Relaxed structures: Pnma TiB(001) on Fm-3m Cu(110)

3 cells of TiB(001) on 6 of Cu(110), with [100] along [1-1-1]; the film is strained by +1.3% and −4.4% in the plane and +0.5% along its normal. The learned potential PET-MAD placed the film on the substrate, for up to three pairs of terminations. DFT then relaxed up to 6 Å on each side of the interface, with the rest of the substrate held and the rest of the film rigid, and the same atoms of each slab alone.

The interface (36 B, 60 Cu and 36 Ti atoms), relaxed in r2SCAN+rVV10:
132
Lattice="5.0479 3.5694 0 -5.0479 7.1388 0 0 0 38.4" pbc="T T F"
Cu -1.258 1.783 6.669
Cu 1.266 1.783 6.669
Cu -3.782 5.352 6.669
Cu -1.258 5.352 6.669
Cu 1.266 5.352 6.669
Cu -1.258 8.921 6.669
Cu -2.52 3.568 7.804
Cu 0.004 3.568 7.804
Cu 2.528 3.568 7.804
Cu -5.044 7.137 7.804
Cu -2.52 7.137 7.804
Cu 0.004 7.137 7.804
Cu -1.257 1.785 9.101
Cu 1.267 1.785 9.101
Cu -3.781 5.354 9.101
Cu -1.257 5.354 9.101
Cu 1.267 5.354 9.101
Cu -1.257 8.924 9.101
Cu 0.001 0 10.336
Cu -2.523 3.569 10.336
Cu 0.001 3.569 10.336
Cu 2.525 3.569 10.336
Cu -2.523 7.139 10.336
Cu 0.001 7.139 10.336
Cu -1.262 1.785 11.575
Cu 1.262 1.785 11.575
Cu -3.786 5.354 11.575
Cu -1.262 5.354 11.575
Cu 1.262 5.354 11.575
Cu -1.262 8.924 11.575
Cu -0.02 3.59 12.831
Cu 2.534 3.572 12.793
Cu -2.503 7.136 12.773
Cu -0.006 0.013 12.857
Cu 0.003 7.098 12.875
Cu 2.526 7.133 12.853
Cu 1.243 1.796 14.003
Cu -3.749 5.324 13.993
Cu 1.238 5.354 14.126
Cu 3.707 5.387 14.114
Cu -1.145 8.887 14.095
Cu -1.256 5.35 14.206
Cu 2.572 3.425 15.188
Cu -2.602 7.247 15.155
Cu 0.036 3.429 15.311
Cu -0.066 0.263 15.427
Cu -2.467 3.608 15.489
Cu -0.028 6.992 15.651
Cu 1.088 9.033 16.281
Cu 1.798 5.09 16.506
Cu -1.335 9.027 16.61
Cu 1.309 2.069 16.881
Cu -0.534 4.958 16.968
Cu -2.145 6.814 17.334
Cu -1.135 2.382 17.643
Cu -4.647 7.125 17.822
Cu -2.673 4.421 17.875
Cu 3.058 3.637 18.282
Cu -0.069 8.223 18.444
Cu 1.441 5.946 18.581
B -3.317 6.067 19.122
B 0.036 1.409 19.234
Ti 0.672 3.585 19.217
Ti -2.683 8.353 19.258
B -1.573 3.69 19.39
Ti -1.013 5.925 19.366
Ti 3.149 5.302 20.4
Ti -0.224 10.079 20.357
Ti 1.49 7.717 20.467
B 2.512 3.091 20.562
B 0.84 5.473 20.617
B -0.84 7.846 20.586
B 1.385 4.062 21.445
B -1.977 8.839 21.438
Ti 0.741 1.826 21.498
Ti -0.927 4.21 21.546
B -0.293 6.458 21.492
Ti -2.631 6.598 21.51
Ti 3.292 3.629 22.705
Ti 1.611 6.007 22.729
Ti -0.08 8.402 22.717
B -1.135 2.282 22.8
B -2.819 4.667 22.804
B -4.502 7.05 22.793
B 0.015 1.315 23.709
B -1.669 3.693 23.721
B -3.35 6.078 23.712
Ti 0.647 3.544 23.803
Ti -1.04 5.927 23.811
Ti -2.72 8.307 23.799
Ti 3.169 5.332 24.982
Ti 1.487 7.711 24.982
Ti -0.196 10.091 24.982
B 2.535 3.099 25.079
B 0.853 5.479 25.079
B -0.83 7.858 25.079
B 1.392 4.074 25.988
B -0.291 6.453 25.988
B -1.974 8.833 25.988
Ti 0.756 1.839 26.084
Ti -0.927 4.218 26.084
Ti -2.609 6.598 26.084
Ti 3.268 3.617 27.25
Ti 1.585 5.997 27.25
Ti -0.098 8.376 27.25
B -1.134 2.288 27.345
B -2.816 4.668 27.345
B -4.499 7.047 27.345
B 0.001 1.306 28.247
B -1.682 3.686 28.247
B -3.364 6.066 28.247
Ti 0.624 3.532 28.375
Ti -1.058 5.911 28.375
Ti -2.741 8.291 28.375
Ti 3.157 5.324 29.505
Ti 1.474 7.704 29.505
Ti -0.208 10.084 29.505
B 2.515 3.084 29.643
B 0.832 5.464 29.643
B -0.851 7.843 29.643
B 1.396 4.078 30.505
B -0.287 6.458 30.505
B -1.969 8.837 30.505
Ti 0.753 1.838 30.773
Ti -0.93 4.218 30.773
Ti -2.612 6.597 30.773
B -1.254 2.202 31.664
B -2.937 4.582 31.664
B -4.62 6.961 31.664
Ti 3.315 3.651 31.771
Ti 1.633 6.031 31.771
Ti -0.05 8.41 31.771

The strained slab of Pnma TiB(001) alone (36 B and 36 Ti atoms), relaxed in r2SCAN+rVV10:
72
Lattice="5.0479 3.5694 0 -5.0479 7.1388 0 0 0 25.6" pbc="T T F"
Ti 0.665 3.546 6.561
Ti -1.018 5.925 6.561
Ti -2.7 8.305 6.561
B 0.152 1.398 6.665
B -1.531 3.778 6.665
B -3.213 6.157 6.665
Ti 1.477 7.689 7.55
Ti 3.159 5.309 7.55
Ti -0.206 10.069 7.55
B 2.528 3.078 7.834
B 0.845 5.458 7.834
B -0.837 7.837 7.834
B 1.406 4.07 8.701
B -0.276 6.449 8.701
B -1.959 8.829 8.701
Ti 0.773 1.837 8.835
Ti -0.909 4.217 8.835
Ti -2.592 6.597 8.835
Ti 3.315 3.635 9.957
Ti 1.633 6.014 9.957
Ti -0.05 8.394 9.957
B -1.119 2.284 10.07
B -2.802 4.664 10.07
B -4.484 7.043 10.07
B 0.023 1.307 10.994
B -1.659 3.687 10.994
B -3.342 6.066 10.994
Ti 0.668 3.548 11.067
Ti -1.014 5.928 11.067
Ti -2.697 8.307 11.067
Ti 3.179 5.324 12.247
Ti 1.497 7.703 12.247
Ti -0.186 10.083 12.247
B 2.546 3.091 12.344
B 0.863 5.471 12.344
B -0.82 7.85 12.344
Ti 0.766 1.831 13.349
B 1.402 4.066 13.253
Ti -0.916 4.211 13.349
B -0.281 6.445 13.253
Ti -2.599 6.59 13.349
B -1.964 8.825 13.253
Ti 3.278 3.609 14.515
Ti 1.595 5.989 14.515
Ti -0.088 8.368 14.515
B -1.124 2.28 14.61
B -2.806 4.66 14.61
B -4.489 7.04 14.61
B 0.011 1.299 15.512
B -1.671 3.678 15.512
B -3.354 6.058 15.512
Ti 0.634 3.524 15.64
Ti -1.048 5.904 15.64
Ti -2.731 8.283 15.64
Ti 3.167 5.317 16.77
Ti 1.484 7.696 16.77
Ti -0.198 10.076 16.77
B 2.525 3.076 16.909
B 0.842 5.456 16.909
B -0.84 7.835 16.909
B 1.406 4.07 17.77
B -0.276 6.45 17.77
B -1.959 8.829 17.77
Ti 0.763 1.83 18.039
Ti -0.92 4.21 18.039
Ti -2.602 6.589 18.039
B -1.244 2.194 18.93
B -2.927 4.574 18.93
B -4.609 6.953 18.93
Ti 3.325 3.643 19.036
Ti 1.643 6.023 19.036
Ti -0.04 8.402 19.036

The interface (36 B, 60 Cu and 36 Ti atoms), relaxed in r2SCAN+rVV10:
132
Lattice="5.0479 3.5694 0 -5.0479 7.1388 0 0 0 38.4" pbc="T T F"
Cu -1.258 1.783 6.533
Cu 1.266 1.783 6.533
Cu -3.782 5.352 6.533
Cu -1.258 5.352 6.533
Cu 1.266 5.352 6.533
Cu -1.258 8.921 6.533
Cu -2.52 3.568 7.668
Cu 0.004 3.568 7.668
Cu 2.528 3.568 7.668
Cu -5.044 7.137 7.668
Cu -2.52 7.137 7.668
Cu 0.004 7.137 7.668
Cu -1.257 1.785 8.966
Cu 1.267 1.785 8.966
Cu -3.781 5.354 8.966
Cu -1.257 5.354 8.966
Cu 1.267 5.354 8.966
Cu -1.257 8.924 8.966
Cu 0.001 0 10.201
Cu -2.523 3.569 10.201
Cu 0.001 3.569 10.201
Cu 2.525 3.569 10.201
Cu -2.523 7.139 10.201
Cu 0.001 7.139 10.201
Cu -1.262 1.785 11.439
Cu 1.262 1.785 11.439
Cu -3.786 5.354 11.439
Cu -1.262 5.354 11.439
Cu 1.262 5.354 11.439
Cu -1.262 8.924 11.439
Cu -2.523 7.142 12.629
Cu -2.514 3.556 12.714
Cu -0.003 3.581 12.724
Cu 2.51 3.581 12.681
Cu 5.041 3.565 12.676
Cu 0.022 7.127 12.691
Cu 1.194 1.759 13.929
Cu -3.753 5.352 13.946
Cu -1.244 5.373 13.95
Cu -1.241 8.939 13.911
Cu 3.773 5.335 13.997
Cu 1.288 5.351 14.056
Cu -2.498 7.184 15.016
Cu 2.424 3.357 15.134
Cu -2.507 3.619 15.241
Cu -4.982 7.095 15.157
Cu 0.013 7.223 15.164
Cu -0.044 3.644 15.254
Cu 3.449 4.89 16.421
Cu -1.274 5.494 16.493
Cu -1.096 8.892 16.511
Cu 1.151 5.755 16.657
Cu 1.027 2.197 16.828
Cu 1.426 8.463 17.182
Cu -2.666 7.283 17.277
Cu -1.254 3.302 17.425
Cu 0.031 0.089 17.524
B 1.645 6.736 18.505
Cu -0.583 6.884 18.478
B 3.301 4.311 18.558
Cu 0.984 4.361 18.596
B -0.126 9.053 18.593
Cu 2.665 2.151 18.674
B 2.765 5.747 19.337
Ti 0.022 2 19.449
B 1.043 8.087 19.405
B 4.393 3.319 19.486
Ti -1.688 4.461 19.505
Ti -3.366 6.741 19.541
Ti 0.835 6.149 20.626
Ti 2.513 3.8 20.668
Ti -0.85 8.518 20.675
B 1.879 1.546 20.796
B 0.187 3.922 20.776
B -1.49 6.306 20.823
Ti 0.099 0.29 21.747
B 0.741 2.531 21.652
Ti -1.587 2.672 21.732
B -0.934 4.907 21.668
Ti -3.271 5.04 21.748
B -2.623 7.293 21.685
Ti 2.634 2.087 22.939
Ti 0.955 4.463 22.928
Ti -0.723 6.842 22.942
B 3.267 4.315 23.025
B 1.583 6.691 23.026
B -0.1 9.072 23.03
B 4.411 3.339 23.938
B 2.729 5.718 23.934
B 1.047 8.097 23.94
Ti -0.005 2.002 24.031
Ti -1.687 4.379 24.031
Ti -3.371 6.758 24.036
Ti 2.521 3.787 25.206
Ti 0.838 6.166 25.206
Ti -0.844 8.546 25.206
B 1.887 1.554 25.304
B 0.205 3.934 25.304
B -1.478 6.313 25.304
B 0.744 2.529 26.213
B -0.939 4.908 26.213
B -2.622 7.288 26.213
Ti 0.108 0.294 26.309
Ti -1.575 2.674 26.309
Ti -3.257 5.053 26.309
Ti 2.62 2.072 27.478
Ti 0.937 4.452 27.478
Ti -0.746 6.831 27.478
B 3.26 4.309 27.561
B 1.578 6.689 27.561
B -0.105 9.069 27.561
B 4.403 3.333 28.459
B 2.72 5.712 28.459
B 1.037 8.092 28.459
Ti -0.028 1.985 28.612
Ti -1.711 4.364 28.612
Ti -3.393 6.744 28.612
B 1.865 1.539 29.849
Ti 2.527 3.791 29.753
B 0.183 3.918 29.849
Ti 0.845 6.171 29.753
B -1.5 6.298 29.849
Ti -0.838 8.55 29.753
B 0.751 2.536 30.788
B -0.932 4.916 30.788
B -2.614 7.295 30.788
Ti 0.108 0.297 30.894
Ti -1.575 2.677 30.894
Ti -3.258 5.056 30.894
Ti 2.673 2.11 31.915
Ti 0.99 4.489 31.915
Ti -0.693 6.869 31.915

The strained slab of Pnma TiB(001) alone (36 B and 36 Ti atoms), relaxed in r2SCAN+rVV10:
72
Lattice="5.0479 3.5694 0 -5.0479 7.1388 0 0 0 26.88" pbc="T T F"
B 3.526 4.494 6.974
B 1.844 6.874 6.974
B 0.161 9.254 6.974
B 4.543 3.428 7.448
B 2.86 5.808 7.448
B 1.178 8.188 7.448
Ti 0.179 2.127 7.605
Ti -1.504 4.507 7.605
Ti -3.187 6.886 7.605
Ti 2.451 3.734 8.724
Ti 0.768 6.114 8.724
Ti -0.914 8.493 8.724
B 1.881 1.546 8.961
B 0.198 3.925 8.961
B -1.485 6.305 8.961
Ti 0.091 0.281 9.786
B 0.73 2.517 9.808
Ti -1.592 2.66 9.786
B -0.952 4.897 9.808
Ti -3.274 5.04 9.786
B -2.635 7.276 9.808
Ti 2.654 2.092 11.05
Ti 0.971 4.472 11.05
Ti -0.712 6.852 11.05
B 3.276 4.317 11.094
B 1.593 6.697 11.094
B -0.089 9.076 11.094
B 4.422 3.343 12.01
B 2.739 5.723 12.01
B 1.057 8.102 12.01
Ti -0.003 1.999 12.12
Ti -1.686 4.378 12.12
Ti -3.368 6.758 12.12
Ti 2.53 3.79 13.288
Ti 0.848 6.17 13.288
Ti -0.835 8.549 13.288
B 1.897 1.557 13.385
B 0.214 3.937 13.385
B -1.469 6.317 13.385
B 0.753 2.532 14.294
B -0.93 4.912 14.294
B -2.613 7.291 14.294
Ti 0.117 0.297 14.39
Ti -1.566 2.677 14.39
Ti -3.248 5.056 14.39
Ti 2.629 2.075 15.559
B 3.269 4.313 15.643
Ti 0.946 4.455 15.559
B 1.587 6.693 15.643
Ti -0.737 6.835 15.559
B -0.096 9.072 15.643
B 4.412 3.336 16.54
B 2.729 5.716 16.54
B 1.046 8.095 16.54
Ti -0.019 1.988 16.693
Ti -1.702 4.368 16.693
Ti -3.384 6.747 16.693
Ti 2.536 3.795 17.834
Ti 0.854 6.174 17.834
Ti -0.829 8.554 17.834
B 1.874 1.542 17.93
B 0.192 3.922 17.93
B -1.491 6.301 17.93
B 0.76 2.539 18.869
B -0.923 4.919 18.869
B -2.605 7.299 18.869
Ti 0.117 0.3 18.976
Ti -1.566 2.68 18.976
Ti -3.249 5.06 18.976
Ti 2.682 2.113 19.996
Ti 0.999 4.493 19.996
Ti -0.684 6.872 19.996

The interface (36 B, 60 Cu and 36 Ti atoms), relaxed in r2SCAN+rVV10:
132
Lattice="5.0479 3.5694 0 -5.0479 7.1388 0 0 0 38.4" pbc="T T F"
Cu -1.258 1.783 6.621
Cu 1.266 1.783 6.621
Cu -3.782 5.352 6.621
Cu -1.258 5.352 6.621
Cu 1.266 5.352 6.621
Cu -1.258 8.921 6.621
Cu -2.52 3.568 7.756
Cu 0.004 3.568 7.756
Cu 2.528 3.568 7.756
Cu -5.044 7.137 7.756
Cu -2.52 7.137 7.756
Cu 0.004 7.137 7.756
Cu -1.257 1.785 9.054
Cu 1.267 1.785 9.054
Cu -3.781 5.354 9.054
Cu -1.257 5.354 9.054
Cu 1.267 5.354 9.054
Cu -1.257 8.924 9.054
Cu 0.001 0 10.289
Cu -2.523 3.569 10.289
Cu 0.001 3.569 10.289
Cu 2.525 3.569 10.289
Cu -2.523 7.139 10.289
Cu 0.001 7.139 10.289
Cu -1.262 1.785 11.527
Cu 1.262 1.785 11.527
Cu -3.786 5.354 11.527
Cu -1.262 5.354 11.527
Cu 1.262 5.354 11.527
Cu -1.262 8.924 11.527
Cu 0.006 0.033 12.811
Cu 0.017 3.562 12.816
Cu 2.517 3.581 12.784
Cu -2.53 7.141 12.774
Cu -0.018 7.122 12.753
Cu 2.513 7.12 12.785
Cu -1.25 1.818 14.027
Cu -1.278 5.294 14.026
Cu 1.236 8.908 13.962
Cu -1.27 8.95 13.98
Cu 1.262 1.79 14.145
Cu 1.249 5.368 14.072
Cu -2.57 7.082 15.221
Cu -0.029 7.098 15.194
Cu 2.475 3.651 15.258
Cu 0.063 3.594 15.409
Cu 5.001 3.591 15.412
Cu 2.507 7.128 15.363
Cu -1.547 8.866 16.345
Cu 1.223 8.91 16.324
Cu -1.267 1.847 16.434
Cu -1.189 5.364 16.529
Cu 1.326 5.451 17.102
Cu 1.104 1.717 17.23
Cu -0.17 7.49 17.533
Cu 2.986 3.597 17.577
Cu -2.584 6.768 17.759
Cu -0.565 3.519 17.884
Cu 0.18 10.066 18.243
Cu -2.89 4.171 18.291
Ti -1.981 8.55 19.25
Ti -0.381 5.923 19.298
Ti 1.353 3.698 19.354
B 1.935 5.87 19.462
B 0.24 8.228 19.491
B 3.622 3.534 19.563
Ti 0.365 1.23 20.324
B 1.398 7.274 20.318
Ti -1.342 3.55 20.428
B 3.093 4.933 20.363
Ti -3.016 5.957 20.372
B -0.268 9.671 20.364
Ti 2.861 2.973 21.6
Ti 1.183 5.351 21.587
B -1.134 5.497 21.648
Ti -0.507 7.719 21.569
B -2.813 7.887 21.633
B 0.558 3.122 21.665
B -2.275 6.48 22.549
B 1.091 1.715 22.551
B -0.589 4.099 22.579
Ti -1.211 1.87 22.677
Ti -2.902 4.251 22.662
Ti -4.58 6.635 22.654
Ti 1.304 3.654 23.844
Ti -0.378 6.036 23.837
Ti -2.058 8.41 23.832
B 3.619 3.504 23.944
B 1.933 5.883 23.945
B 0.252 8.265 23.94
B 3.08 4.909 24.847
B 1.397 7.288 24.847
B -0.286 9.668 24.847
Ti 0.348 1.192 24.944
Ti -1.335 3.572 24.944
Ti -3.017 5.952 24.944
Ti 2.872 2.977 26.129
Ti 1.189 5.356 26.129
Ti -0.494 7.736 26.129
B 0.555 3.124 26.226
B -1.127 5.504 26.226
B -2.81 7.883 26.226
B 1.095 1.721 27.124
B -0.588 4.1 27.124
B -2.27 6.48 27.124
Ti -1.226 1.865 27.226
Ti -2.908 4.245 27.226
Ti -4.591 6.624 27.226
Ti 1.297 3.65 28.41
Ti -0.386 6.029 28.41
Ti -2.069 8.409 28.41
B 3.612 3.502 28.515
B 1.929 5.881 28.515
B 0.247 8.261 28.515
B 3.071 4.904 29.413
B 1.388 7.284 29.413
B -0.294 9.664 29.413
Ti 0.331 1.183 29.473
Ti -1.351 3.562 29.473
Ti -3.034 5.942 29.473
Ti 2.867 2.973 30.709
Ti 1.184 5.353 30.709
Ti -0.499 7.733 30.709
B 0.574 3.138 30.798
B -1.109 5.518 30.798
B -2.792 7.897 30.798
B 1.053 1.692 31.525
B -0.63 4.072 31.525
B -2.312 6.451 31.525
Ti -1.086 1.965 31.811
Ti -2.769 4.344 31.811
Ti -4.451 6.724 31.811

The strained slab of Pnma TiB(001) alone (36 B and 36 Ti atoms), relaxed in r2SCAN+rVV10:
72
Lattice="5.0479 3.5694 0 -5.0479 7.1388 0 0 0 25.6" pbc="T T F"
Ti 1.406 3.725 6.495
Ti -0.276 6.105 6.495
Ti -1.959 8.485 6.495
B 3.519 3.435 6.837
B 1.836 5.814 6.837
B 0.153 8.194 6.837
Ti 0.327 1.178 7.643
Ti -1.355 3.558 7.643
B 3.068 4.901 7.558
Ti -3.038 5.937 7.643
B 1.386 7.28 7.558
B -0.297 9.66 7.558
Ti 2.852 2.963 8.896
B 0.551 3.121 8.893
Ti 1.169 5.343 8.896
B -1.131 5.501 8.893
Ti -0.513 7.722 8.896
B -2.814 7.88 8.893
B 1.088 1.716 9.808
B -0.594 4.096 9.808
B -2.277 6.475 9.807
Ti -1.226 1.865 9.91
Ti -2.908 4.244 9.91
Ti -4.591 6.624 9.91
Ti 1.293 3.646 11.107
Ti -0.389 6.025 11.107
Ti -2.072 8.405 11.107
B 3.613 3.501 11.211
B 1.931 5.881 11.211
B 0.248 8.261 11.211
B 3.075 4.906 12.111
B 1.393 7.285 12.111
B -0.29 9.665 12.111
Ti 0.344 1.19 12.208
Ti -1.339 3.569 12.208
Ti -3.022 5.949 12.208
Ti 2.867 2.974 13.393
Ti 1.185 5.354 13.393
Ti -0.498 7.733 13.393
B 0.551 3.121 13.49
B -1.132 5.501 13.49
B -2.814 7.88 13.49
B 1.091 1.718 14.388
B -0.592 4.097 14.388
B -2.274 6.477 14.388
Ti -1.23 1.862 14.49
Ti -2.913 4.242 14.49
Ti -4.595 6.621 14.49
Ti 1.292 3.647 15.674
Ti -0.39 6.027 15.674
Ti -2.073 8.406 15.674
B 3.608 3.499 15.778
B 1.925 5.878 15.778
B 0.242 8.258 15.778
Ti 0.327 1.18 16.737
Ti -1.355 3.559 16.737
B 3.067 4.902 16.677
Ti -3.038 5.939 16.737
B 1.384 7.281 16.677
B -0.299 9.661 16.677
Ti 2.862 2.971 17.973
Ti 1.18 5.35 17.973
Ti -0.503 7.73 17.973
B 0.57 3.135 18.062
B -1.113 5.515 18.062
B -2.796 7.894 18.062
B 1.049 1.689 18.788
B -0.634 4.069 18.788
B -2.317 6.448 18.788
Ti -1.09 1.962 19.075
Ti -2.773 4.341 19.075
Ti -4.456 6.721 19.075
